Relaxed surfaces of KCr20S32 (Cm)

Miller indices refer to the conventional cell with roughly a = 11.9 Å, b = 13.8 Å, c = 13.5 Å, beta = 81.2°. A slab's termination, or an adsorbate's site, needn't be the most stable one. Unless it was free, the lattice is the bulk crystal's, which may come from another functional.

A (001) slab (20 Cr, 1 K and 32 S atoms, net moment 45 μB), relaxed in r2SCAN with the first 20 atoms held:
53
Lattice="9.1092 0 0 -1.3303 9.0116 0 0 0 26.4156" pbc="T T F"
Cr 3.265 1.117 12.016
Cr 0.628 3.393 12.016
Cr 7.152 5.608 12.017
Cr 4.503 7.894 12.017
S 5.167 0.715 13.442
S 8.477 1.916 13.441
S 2.537 2.939 13.442
S 5.861 4.145 13.41
S -0.047 5.216 13.442
S 3.245 6.404 13.41
S 6.446 7.468 13.397
S 0.657 8.666 13.441
Cr 0.024 0.028 14.763
Cr 6.521 2.294 14.777
Cr 3.903 4.521 14.758
Cr 1.317 6.786 14.777
Cr 3.16 1.017 15.048
Cr 0.544 3.275 15.048
Cr 7.074 5.548 14.952
Cr 4.455 7.808 14.952
S 5.265 0.791 7.801
S 2.65 3.07 7.784
S 0.013 5.324 7.801
S 6.529 7.563 7.826
S 8.457 1.872 8.032
S 5.848 4.135 8.025
S 3.236 6.389 8.025
S 0.617 8.639 8.032
Cr 3.342 1.231 8.988
Cr 0.73 3.485 8.988
Cr 7.215 5.728 9.048
Cr 4.613 7.975 9.048
Cr 3.867 4.48 9.248
Cr 6.477 2.216 9.254
Cr 1.247 6.731 9.254
Cr 7.757 8.986 9.282
S 7.126 0.35 10.62
S 1.35 1.564 10.595
S 4.516 2.588 10.586
S 7.833 3.791 10.589
S 1.901 4.845 10.586
S 5.221 6.049 10.627
S -0.694 7.101 10.62
S 2.606 8.303 10.589
S 7.149 0.384 16.04
S 4.542 2.631 16.03
S 1.939 4.878 16.03
S -0.664 7.129 16.04
S 7.726 3.72 16.233
S 5.136 5.95 16.191
S 2.552 8.187 16.233
S 1.23 1.425 16.255
K 6.564 7.604 18.362

A (20-1) slab (60 Cr, 3 K and 96 S atoms, net moment 135 μB), relaxed in r2SCAN with the first 53 atoms held:
159
Lattice="13.7911 0 0 6.8955 15.4893 0 0 0 28.8599" pbc="T T F"
S 6.896 10.196 12.914
S 10.348 10.165 12.887
S 13.791 10.155 12.92
S 17.234 10.165 12.887
Cr 12.074 8.249 12.993
Cr 15.508 8.249 12.993
Cr 5.156 8.314 13.008
Cr 8.635 8.314 13.008
S 1.719 0.878 13.077
S 5.17 0.895 13.091
S 8.621 0.895 13.091
S 12.072 0.878 13.077
S 3.463 6.748 13.173
S 10.328 6.748 13.173
S 13.791 6.718 13.178
S 6.896 6.787 13.194
Cr 6.896 14.775 13.304
Cr 10.333 14.778 13.336
Cr 13.791 14.771 13.321
Cr 17.249 14.778 13.336
S 8.624 13.107 13.466
S 12.061 13.123 13.501
S 15.522 13.123 13.501
S 18.958 13.107 13.466
K 6.896 3.542 13.743
Cr 5.146 10.91 14.424
Cr 8.645 10.91 14.424
Cr 12.05 10.903 14.435
Cr 15.532 10.903 14.435
S 5.164 8.711 15.39
S 8.627 8.711 15.39
S 12.065 8.684 15.363
S 15.518 8.684 15.363
Cr 3.456 7.034 15.522
Cr 10.335 7.034 15.522
Cr 13.791 7.014 15.523
Cr 6.896 7.066 15.568
S 6.896 15.026 15.668
S 10.316 15.062 15.688
S 13.791 15.094 15.676
S 17.266 15.062 15.688
S 5.18 5.431 15.766
S 8.612 5.431 15.766
S 12.064 5.44 15.786
S 15.518 5.44 15.786
Cr 8.625 13.478 15.849
Cr 18.957 13.478 15.849
S 6.896 11.608 15.945
S 13.791 11.662 15.942
Cr 12.063 13.578 15.868
Cr 15.519 13.578 15.868
S 10.347 11.644 15.973
S 17.235 11.644 15.973
S 5.145 3.584 7.69
S 8.646 3.584 7.69
S 6.896 13.204 7.709
S 10.344 13.219 7.691
S 17.238 13.219 7.691
S 13.791 13.264 7.743
S 1.704 3.76 7.836
S 12.087 3.76 7.836
S 10.37 9.888 8.038
S 13.791 9.919 8.046
S 17.212 9.888 8.038
Cr 5.185 11.39 7.961
Cr 8.606 11.39 7.961
Cr 12.064 11.478 8.019
Cr 15.518 11.478 8.019
S 6.896 9.839 8.053
S 1.722 0.687 8.318
S 5.146 0.657 8.327
S 8.645 0.657 8.327
S 12.069 0.687 8.318
Cr 6.896 2.325 8.34
Cr 3.403 2.379 8.412
Cr 10.388 2.379 8.412
Cr 13.791 2.389 8.431
Cr 8.643 13.948 9.274
Cr 18.939 13.948 9.274
Cr 12.038 13.953 9.277
Cr 15.544 13.953 9.277
K 13.791 5.881 9.79
S 8.62 11.716 10.222
S 18.962 11.716 10.222
S 12.058 11.742 10.278
S 15.524 11.742 10.278
Cr 10.341 10.051 10.448
Cr 17.241 10.051 10.448
Cr 6.896 10.032 10.462
Cr 13.791 10.08 10.476
S 6.896 2.581 10.595
S 12.072 8.45 10.648
S 15.51 8.45 10.648
Cr 5.175 0.991 10.744
Cr 8.616 0.991 10.744
S 3.479 2.605 10.651
S 10.312 2.605 10.651
S 13.791 2.615 10.674
S 5.17 8.445 10.666
S 8.621 8.445 10.666
Cr 1.736 1.05 10.76
Cr 12.056 1.05 10.76
S 13.791 14.645 10.822
S 6.896 14.693 10.81
S 10.336 14.679 10.843
S 17.246 14.679 10.843
S 3.459 7.123 18.016
S 6.896 7.116 18.043
S 10.332 7.123 18.016
S 13.791 7.146 18.041
Cr 5.177 5.249 18.092
Cr 8.614 5.249 18.092
Cr 12.058 5.323 18.112
Cr 15.524 5.323 18.112
S 3.433 3.704 18.188
S 6.896 3.671 18.196
S 10.359 3.704 18.188
S 13.791 3.747 18.208
S 8.625 13.357 18.204
S 12.079 13.352 18.2
S 15.503 13.352 18.2
S 18.957 13.357 18.204
Cr 6.896 11.745 18.397
Cr 13.791 11.742 18.385
Cr 10.367 11.754 18.411
Cr 17.216 11.754 18.411
S 5.164 10.088 18.633
S 8.627 10.088 18.633
S 12.063 10.054 18.583
S 15.519 10.054 18.583
K 13.791 0.492 18.943
Cr 12.033 7.844 19.585
Cr 15.549 7.844 19.585
Cr 5.156 7.853 19.579
Cr 8.635 7.853 19.579
Cr 3.433 3.925 20.426
Cr 6.896 3.93 20.433
Cr 10.358 3.925 20.426
Cr 13.791 3.958 20.461
S 5.173 5.626 20.505
S 8.618 5.626 20.505
S 12.047 5.636 20.549
S 15.535 5.636 20.549
Cr 12.073 10.319 20.842
Cr 15.509 10.319 20.842
S 10.381 11.911 20.821
S 13.791 11.877 20.811
S 17.201 11.911 20.821
S 6.896 11.956 20.806
Cr 5.173 10.407 20.895
Cr 8.618 10.407 20.895
S 1.714 2.59 21.036
S 12.077 2.59 21.036
S 5.163 2.666 21.096
S 8.628 2.666 21.096
S 13.791 8.526 21.118
S 6.896 8.6 21.146
S 10.341 8.577 21.167
S 17.241 8.577 21.167

A (001) slab (20 Cr, 1 K and 32 S atoms, net moment 45 μB), relaxed in r2SCAN with the first 20 atoms held:
53
Lattice="9.1092 0 0 -1.3303 9.0116 0 0 0 26.4647" pbc="T T F"
Cr 3.329 1.229 11.434
Cr 0.729 3.472 11.434
Cr 7.222 5.704 11.497
Cr 4.588 7.977 11.497
Cr 6.471 2.207 11.69
Cr 3.862 4.473 11.673
Cr 1.238 6.724 11.69
Cr 7.759 8.989 11.741
S 1.348 1.562 13.031
S 4.519 2.592 13.024
S 7.83 3.786 13.023
S 1.905 4.849 13.024
S 2.602 8.299 13.023
S 7.127 0.353 13.061
S 5.22 6.048 13.063
S -0.691 7.102 13.061
Cr 3.265 1.117 14.451
Cr 0.628 3.393 14.451
Cr 7.152 5.608 14.451
Cr 4.503 7.894 14.451
K 0.139 0.161 8.045
S 5.259 0.793 10.233
S 2.647 3.066 10.209
S 0.016 5.319 10.233
S 6.521 7.554 10.276
S 8.448 1.871 10.428
S 5.847 4.127 10.435
S 3.229 6.387 10.435
S 0.617 8.631 10.428
S 5.866 4.148 15.85
S 3.247 6.409 15.85
S 6.438 7.458 15.84
S 5.16 0.708 15.879
S 8.479 1.913 15.875
S 2.537 2.939 15.875
S -0.053 5.208 15.879
S 0.654 8.668 15.875
Cr 0.017 0.02 17.211
Cr 6.518 2.28 17.211
Cr 3.906 4.525 17.187
Cr 1.303 6.781 17.211
Cr 7.049 5.534 17.421
Cr 4.445 7.781 17.421
Cr 3.154 1.014 17.48
Cr 0.542 3.268 17.48
S 7.147 0.363 18.439
S 4.538 2.627 18.435
S 1.936 4.873 18.435
S -0.685 7.123 18.439
S 5.135 5.948 18.644
S 1.232 1.427 18.682
S 7.728 3.707 18.667
S 2.538 8.187 18.667

A (100) slab (40 Cr, 2 K and 64 S atoms, net moment 90 μB), relaxed in r2SCAN with the first 41 atoms held:
106
Lattice="13.4403 0 0 0 13.7911 0 0 0 28.1038" pbc="T T F"
S 7.831 0 11.528
S 7.787 3.432 11.524
S 7.761 6.896 11.54
S 7.787 10.359 11.524
S 13.336 0 12.242
S 13.385 6.896 12.218
S 13.38 3.452 12.253
S 13.38 10.339 12.253
S 10.446 1.732 12.829
S 10.411 5.169 12.814
S 10.411 8.622 12.814
S 10.446 12.059 12.829
K 5.039 0 13.269
Cr 8.992 0 13.619
Cr 8.945 3.439 13.588
Cr 8.926 6.896 13.596
Cr 8.945 10.352 13.588
S 2.342 1.726 13.672
S 2.322 5.176 13.666
S 2.322 8.615 13.666
S 2.342 12.065 13.672
S 7.554 1.716 14.423
S 7.571 5.168 14.438
S 7.571 8.623 14.438
S 7.554 12.075 14.423
Cr 0.937 0 14.498
Cr 0.95 3.458 14.509
Cr 0.934 6.896 14.481
Cr 0.95 10.333 14.509
S 12.921 1.73 15.291
S 12.894 5.167 15.265
S 12.894 8.624 15.265
S 12.921 12.061 15.291
S 9.953 3.443 15.847
S 9.953 10.348 15.847
S 9.955 0 15.881
S 9.991 6.896 15.86
S 2.131 0 16.553
S 2.106 3.475 16.577
S 2.065 6.896 16.572
S 2.106 10.316 16.577
S 2.808 1.744 7.651
S 2.892 5.182 7.691
S 2.892 8.609 7.691
S 2.808 12.047 7.651
Cr 1.865 0 8.72
Cr 1.92 3.47 8.769
Cr 1.949 6.896 8.786
Cr 1.92 10.321 8.769
S 0.305 1.746 9.355
S 0.331 5.179 9.359
S 0.331 8.612 9.359
S 0.305 12.045 9.355
S 10.829 0 9.938
S 10.778 3.447 9.91
S 10.778 6.896 9.94
S 10.778 10.344 9.91
S 2.961 0 10.712
S 3.005 3.425 10.747
S 3.005 10.366 10.747
S 3.038 6.896 10.756
Cr 9.272 1.739 10.86
Cr 9.186 5.187 10.856
Cr 9.186 8.604 10.856
Cr 9.272 12.052 10.86
Cr 12.084 1.753 11.072
Cr 12.084 5.149 11.086
Cr 12.084 8.642 11.086
Cr 12.084 12.038 11.072
Cr 1.625 5.173 11.445
Cr 1.625 8.619 11.445
Cr 1.557 1.726 11.454
Cr 1.557 12.065 11.454
Cr 8.344 5.154 16.635
Cr 8.344 8.637 16.635
Cr 8.254 1.716 16.652
Cr 8.254 12.075 16.652
Cr 11.236 1.737 17.018
Cr 11.237 5.135 17.031
Cr 11.237 8.656 17.031
Cr 11.236 12.054 17.018
Cr 0.704 1.715 17.246
Cr 0.604 5.158 17.233
Cr 0.604 8.633 17.233
Cr 0.704 12.076 17.246
S 6.875 3.461 17.332
S 6.962 6.896 17.324
S 6.875 10.33 17.332
S 6.852 0 17.372
S 12.56 0 18.164
S 12.557 3.448 18.19
S 12.5 6.896 18.161
S 12.557 10.343 18.19
S 9.548 1.731 18.72
S 9.548 12.06 18.72
S 9.572 5.145 18.768
S 9.572 8.646 18.768
K 4.391 6.896 18.987
Cr 7.977 0 19.337
Cr 7.932 3.483 19.326
Cr 7.932 10.308 19.326
Cr 7.997 6.896 19.362
S 7.057 1.743 20.432
S 6.851 5.183 20.359
S 6.851 8.608 20.359
S 7.057 12.048 20.432

A (131) slab (60 Cr, 3 K and 96 S atoms, net moment 135 μB), relaxed in r2SCAN with the first 69 atoms held:
159
Lattice="16.5732 0 0 5.9047 15.8935 0 0 0 29.5882" pbc="T T F"
S 6.165 5.295 12.129
Cr 8.935 13.003 12.232
Cr 18.815 8.937 12.305
S 15.596 0.778 12.396
Cr 1.781 4.587 12.495
S 11.289 12.52 12.473
S 14.78 12.543 12.464
S 4.525 8.373 12.595
Cr 1.303 0.219 12.665
Cr 17.142 12.11 12.675
S 13.942 3.862 12.816
S 9.565 15.358 13.028
S 12.906 15.493 12.964
S 19.182 11.095 13.173
Cr 16.009 2.861 13.298
Cr 15.242 14.728 13.332
S 12.046 6.594 13.405
S 1.793 2.414 13.525
S 5.281 2.449 13.509
Cr 14.798 10.368 13.498
S 17.542 14.189 13.591
Cr 14.328 6.028 13.685
Cr 7.625 1.941 13.756
S 10.386 9.665 13.865
S 3.484 5.414 13.986
S 16.642 5.242 14.067
S 9.74 1.007 14.201
Cr 12.453 8.664 14.347
Cr 5.798 4.628 14.357
S 8.525 12.423 14.442
S 18.298 8.242 14.537
Cr 5.329 0.299 14.568
S 8.081 4.049 14.617
S 14.81 8.208 14.555
Cr 10.827 11.839 14.723
Cr 4.069 7.732 14.781
S 6.852 15.46 14.896
S 16.48 11.239 15.012
S 13.111 11.021 15.117
S 6.184 6.802 15.233
Cr 18.784 10.436 15.398
Cr 8.935 14.513 15.366
S 15.603 2.307 15.504
Cr 18.346 6.073 15.557
S 11.289 14.022 15.594
S 14.78 14.044 15.582
S 4.492 9.834 15.688
Cr 1.311 1.735 15.771
K 7.796 9.531 15.834
Cr 17.142 13.609 15.788
S 13.964 5.36 15.926
S 3.625 0.946 16.147
S 7.041 1.117 16.064
S 19.182 12.587 16.271
Cr 9.354 0.336 16.447
Cr 16.047 4.402 16.374
S 12.04 8.07 16.538
S 1.828 3.918 16.615
S 5.319 3.942 16.605
Cr 14.798 11.879 16.636
S 17.542 15.666 16.737
Cr 7.681 3.509 16.817
Cr 14.32 7.511 16.807
S 10.386 11.154 16.957
S 3.445 6.892 17.105
S 16.678 6.757 17.17
S 9.721 2.494 17.315
Cr 12.453 10.153 17.44
Cr 5.781 6.127 17.473
S 3.562 2.554 7.74
S 7.476 0.885 8.247
S 18.422 5.206 8.254
Cr 5.656 2.007 8.472
Cr 4.106 4.689 8.752
S 16.433 8.298 8.836
S 21.942 15.377 8.982
S 6.329 3.999 9.122
Cr 18.606 7.363 9.324
S 14.745 10.97 9.322
Cr 1.885 3.148 9.396
S 4.376 6.877 9.444
S 14.207 2.447 9.532
Cr 16.991 10.414 9.779
S 12.882 13.993 9.841
S 9.451 13.855 9.927
Cr 7.334 14.747 9.875
S 19.158 9.568 10.016
S 12.202 5.195 10.181
Cr 16.002 1.333 10.262
Cr 15.041 13.124 10.315
S 1.817 0.991 10.428
S 5.172 1.013 10.427
S 17.401 12.611 10.42
Cr 7.521 0.319 10.544
S 10.744 8.32 10.504
Cr 14.909 8.933 10.48
Cr 14.338 4.464 10.628
S 16.689 3.729 10.936
S 3.507 3.932 10.902
S 15.58 15.355 11
S 8.732 10.997 11.218
Cr 5.821 3.155 11.319
Cr 12.437 7.115 11.272
S 14.766 6.728 11.358
Cr 11.22 14.617 11.387
K 11.343 2.248 11.537
S 8.047 2.473 11.524
S 18.271 6.744 11.487
Cr 4.098 6.308 11.697
Cr 10.786 10.257 11.686
S 16.51 9.672 11.949
S 6.774 13.915 11.867
S 13.124 9.547 12.007
S 8.451 13.832 17.51
Cr 5.339 1.761 17.583
S 14.845 9.718 17.62
S 8.117 5.617 17.686
S 18.342 9.734 17.717
Cr 4.117 9.304 17.805
Cr 10.703 13.299 17.818
S 0.93 1.111 18.033
S 13.058 12.597 18.172
S 16.464 12.711 18.153
Cr 2.972 0.02 18.324
K 14.325 0.995 18.288
Cr 18.814 11.977 18.443
S 5.923 8.244 18.473
S 11.256 15.49 18.636
S 15.697 3.9 18.663
Cr 18.247 7.55 18.662
S 14.823 15.541 18.764
S 4.328 11.198 18.921
Cr 17.154 15.081 18.868
Cr 1.393 3.337 18.951
S 13.974 6.927 19.102
S 3.674 2.477 19.222
S 7.06 2.477 19.156
Cr 16.13 6.102 19.351
Cr 9.435 1.868 19.5
Cr 7.738 4.624 19.631
S 18.94 13.96 19.586
S 12.199 9.671 19.706
Cr 14.65 13.336 19.651
S 18.375 5.54 19.831
Cr 14.536 9.14 19.796
S 11.531 1.109 19.98
S 10.384 12.69 20.117
S 5.715 5.341 20.173
S 16.698 8.2 20.283
Cr 12.568 11.873 20.35
S 8.486 15.208 20.553
Cr 5.379 3.129 20.674
S 9.426 3.861 20.739
S 14.812 11.323 20.819
Cr 10.904 14.883 20.818
Cr 3.006 1.364 21.123
S 1.295 2.62 21.279
S 13.074 14.014 21.284
S 5.075 1.205 22

A (130) slab (60 Cr, 3 K and 96 S atoms, net moment 133.1 μB), relaxed in r2SCAN with the first 71 atoms held:
159
Lattice="13.4403 0 0 2.6613 18.9562 0 0 0 29.6974" pbc="T T F"
S 9.345 6.538 12.062
S 12.616 11.304 12.055
Cr 4.25 16.069 12.051
Cr 9.832 1.224 12.299
S 4.792 10.678 12.299
S 1.227 5.767 12.362
Cr 1.837 0.359 12.617
S 9.536 9.866 12.617
S 13.107 14.777 12.558
Cr 10.06 4.461 12.86
S 1.719 9.234 12.863
S 5.004 13.99 12.859
Cr 12.999 4.156 12.968
Cr 2.476 3.845 13.111
S 10.216 13.287 13.123
S 13.501 18.075 13.118
Cr 10.7 7.95 13.365
S 5.655 17.383 13.353
S 2.142 12.484 13.452
S 11.333 2.552 13.614
Cr 2.708 7.126 13.687
S 10.448 16.612 13.667
S 3.23 1.769 13.926
Cr 10.882 11.191 13.942
S 2.6 15.939 13.95
Cr 13.884 10.897 14.083
S 8.441 1.073 14.208
S 11.765 5.842 14.188
Cr 3.463 10.604 14.183
S 3.839 5.178 14.447
Cr 11.606 14.691 14.424
S 0.368 0.259 14.51
S 12.185 9.306 14.688
S 8.719 4.394 14.754
Cr 3.611 13.84 14.777
S 0.783 3.729 15.013
S 4.096 8.511 14.992
Cr 11.769 17.933 15.026
Cr 14.771 17.621 15.121
S 12.614 12.588 15.249
Cr 4.35 17.338 15.246
S 9.345 7.794 15.28
K 5.926 2.772 15.387
Cr 9.879 2.446 15.514
S 4.768 11.92 15.545
S 1.227 7.025 15.581
Cr 1.824 1.627 15.834
S 9.561 11.14 15.837
S 13.072 16.041 15.754
Cr 10.06 5.727 16.1
S 1.713 10.454 16.084
S 4.983 15.251 16.071
Cr 12.999 5.429 16.227
S 10.842 0.339 16.337
Cr 2.476 5.104 16.333
S 10.232 14.529 16.344
Cr 10.719 9.215 16.581
S 2.115 13.758 16.644
S 5.68 18.669 16.581
S 11.333 3.812 16.84
Cr 2.724 8.35 16.899
S 10.423 17.857 16.899
S 3.23 3.025 17.141
Cr 10.947 12.452 17.142
S 2.606 17.225 17.145
Cr 13.886 12.147 17.25
S 8.441 2.322 17.405
S 11.727 7.109 17.4
Cr 3.363 11.836 17.393
S 3.881 6.418 17.635
Cr 11.587 15.941 17.647
S 11.369 17.342 7.63
S 3.164 16.444 7.884
S 8.648 1.893 8.338
S 0.836 1.264 8.614
S 9.647 5.174 8.737
Cr 14.776 15.302 8.845
S 12.953 13.832 8.883
Cr 11.908 15.787 8.999
S 1.221 4.416 9.117
Cr 12.259 18.941 9.134
Cr 4.216 14.979 9.236
S 9.792 8.595 9.341
S 4.807 12.928 9.374
Cr 4.252 18.119 9.416
Cr 9.737 3.21 9.721
S 1.812 8.033 9.694
S 10.399 11.894 9.841
Cr 13.02 2.867 9.868
S 13.56 16.997 9.935
Cr 2.339 2.538 10.02
Cr 10.63 6.65 10.174
S 2.17 11.107 10.16
S 5.67 16.265 10.193
S 11.162 1.421 10.256
Cr 2.51 5.898 10.515
S 3.169 0.448 10.632
S 10.435 15.391 10.57
Cr 10.786 9.94 10.789
S 2.537 14.66 10.753
Cr 13.965 9.595 10.924
S 11.746 4.593 10.977
Cr 3.287 9.261 11.114
Cr 11.654 13.381 11.136
S 11.005 18.797 11.057
S 3.773 3.952 11.164
S 2.972 17.992 11.314
S 12.171 8.09 11.363
Cr 3.576 12.546 11.484
K 7.517 12.461 11.507
S 8.583 3.158 11.638
S 0.792 2.419 11.8
S 4.109 7.183 11.76
Cr 11.845 16.767 11.893
Cr 14.752 16.386 12.001
S 0.402 1.541 17.809
S 12.264 10.52 17.875
Cr 3.595 15.133 17.894
S 8.742 5.585 18.025
S 0.805 4.975 18.225
S 4.165 9.766 18.176
Cr 9.164 0.257 18.302
S 12.671 13.863 18.456
Cr 4.359 18.604 18.542
Cr 14.794 18.944 18.459
S 9.373 9.088 18.579
Cr 10.032 3.645 18.659
S 4.744 13.204 18.692
S 1.305 8.207 18.928
Cr 1.959 2.933 19.05
S 13.103 17.217 18.977
Cr 10.197 6.97 19.188
S 9.729 12.315 19.183
S 5.106 16.451 19.21
Cr 12.95 6.683 19.32
S 1.67 11.739 19.322
K 6.814 10.87 19.418
S 10.794 1.568 19.526
Cr 2.701 6.415 19.522
S 10.055 15.69 19.489
S 15.483 15.007 19.747
Cr 11.014 10.361 19.772
S 2.818 1.05 19.89
S 11.305 5.099 20.067
Cr 2.883 9.673 20.084
Cr 11.173 13.787 20.262
Cr 13.794 13.436 20.421
S 2.679 18.411 20.399
S 10.81 18.886 20.383
S 2.852 4.436 20.494
Cr 3.418 13.153 20.537
S 11.707 8.227 20.595
Cr 11.572 16.864 20.606
Cr 3.525 16.327 20.752
S 3.788 7.74 20.901
S 12.246 11.891 21.198
S 3.947 11.169 21.456
S 12.601 15.065 21.68
S 4.107 14.651 22.1
